Relaxed surfaces of KSnCuMgS4 (P31)

Miller indices refer to the conventional cell with roughly a = 6.5 Å, c = 16.3 Å. A slab's termination, or an adsorbate's site, needn't be the most stable one. Unless it was free, the lattice is the bulk crystal's, which may come from another functional.

A (0001) slab (6 Cu, 6 K, 6 Mg, 24 S and 6 Sn atoms), relaxed in r2SCAN with the first 22 atoms held:
48
Lattice="6.467 0 0 0 11.2012 0 0 0 31.4838" pbc="T T F"
S 3.389 0.205 12.23
S 0.156 5.806 12.23
K 1.855 3.081 13.088
K 5.088 8.682 13.088
S 5.036 2.913 13.822
S 1.803 8.514 13.822
Mg 5.804 5.139 14.489
Mg 2.571 10.739 14.489
Sn 5.571 1.549 15.737
S 1.463 4.901 15.738
Sn 2.338 7.15 15.737
S 4.696 10.501 15.738
S 1.506 1.313 15.822
S 4.74 6.913 15.822
Cu 2.371 3.138 16.982
Cu 5.605 8.739 16.982
S 4.595 2.833 17.538
S 1.361 8.433 17.538
K 2.871 0.066 18.396
K 6.104 5.666 18.396
S 1.426 2.905 19.13
S 4.659 8.505 19.13
K 1.595 8.273 7.975
S 3.09 11.099 8.538
S 6.398 5.654 8.557
Mg 1.23 4.366 10.12
Mg 4.447 10.065 10.22
Sn 1.655 0.254 10.409
S 0.165 2.116 10.428
Sn 4.907 5.812 10.419
S 3.547 3.826 10.539
S 3.442 7.724 10.455
S 0.288 9.448 10.57
Cu 4.711 2.076 11.689
Cu 1.512 7.657 11.721
Mg 5.592 2.426 19.783
Mg 2.9 7.964 20.846
S 4.677 4.378 21.023
Sn 5.683 9.599 21.028
S 1.57 10.035 21.094
S 4.676 0.64 21.173
Sn 2.269 3.986 21.151
S 1.3 6.186 21.33
Cu 5.558 6.328 21.72
Cu 2.482 0.725 21.821
S 4.644 8.131 22.651
S 1.813 2.507 22.976
K 5.093 2.557 23.612

A (0001) slab (3 Cu, 3 K, 3 Mg, 12 S and 3 Sn atoms), relaxed in r2SCAN with the first 10 atoms held:
24
Lattice="6.467 0 0 -3.2335 5.6006 0 0 0 30.7494" pbc="T T F"
K 2.871 0.066 12.353
S 1.426 2.905 13.088
Mg -0.885 2.457 13.754
Sn 2.34 4.05 15.003
S -1.742 4.417 15.003
S 4.577 0.648 15.087
Cu 2.563 0.484 16.247
S 1.716 2.563 16.803
K 4.975 2.453 17.661
S 0.005 5.383 18.396
S 4.803 2.684 7.782
Mg -1.1 4.515 9.185
Sn 5.433 1.313 9.572
S 1.301 4.697 9.754
S 1.35 1.091 9.912
Cu 2.364 2.984 10.808
S 4.6 2.784 11.436
Mg 1.565 3.587 18.995
S 0.281 1.864 20.333
Sn -1.376 5.585 20.362
S 3.592 3.65 20.471
Cu 4.62 1.676 21.049
S 3.33 0.288 22.266
K 1.676 3.131 22.802

A (10-11) slab (6 Cu, 6 K, 6 Mg, 24 S and 6 Sn atoms), relaxed in r2SCAN with the first 16 atoms held:
48
Lattice="6.467 0 0 3.2335 16.88 0 0 0 25.9669" pbc="T T F"
S 7.973 15.541 11.033
Mg 2.348 2.79 11.272
Mg 4.782 8.179 11.95
S 4.95 5.702 12.184
Mg 9.038 13.695 12.265
S 6.851 9.448 12.36
K 1.741 6.475 12.572
S 4.696 14.794 12.904
K 6.104 0.675 13.063
S 1.343 3.448 13.421
K 5.088 11.691 13.741
Cu 5.797 4.488 13.96
S 3.513 8.786 13.989
S 8.27 12.328 14.143
Cu 7.999 9.99 14.313
Cu 5.605 15.383 14.979
K 2.937 2.703 7.792
S 4.602 5.351 8.047
K 8.362 13.413 8.478
S 6.745 10.68 8.658
S 5.147 14.119 8.791
Cu 2.917 6.184 9.273
Cu 5.19 11.971 9.57
S 1.474 4.558 9.835
S 3.304 8.24 9.994
S 1.465 0.776 10.115
Sn 5.52 4.602 10.083
Cu 5.748 0.461 10.204
Sn 8.184 10.028 10.399
S 4.634 2.366 10.558
Sn 5.551 15.435 10.707
S 3.351 11.798 10.897
S 4.763 2.78 15.253
S 6.407 6.327 15.312
S 7.859 15.723 15.296
Sn 2.33 2.73 15.518
Sn 4.986 8.239 15.809
S 1.555 0.514 16.063
Sn 8.847 13.635 16.094
Mg 5.657 0.746 16.213
S 6.703 9.854 16.257
S 4.767 13.793 16.367
Mg 1.923 6.469 16.634
Mg 6.128 12.001 17.198
S 1.956 4.154 17.418
S 3.677 7.644 17.714
K 5.14 4.738 17.785
S 8.056 12.896 18.189
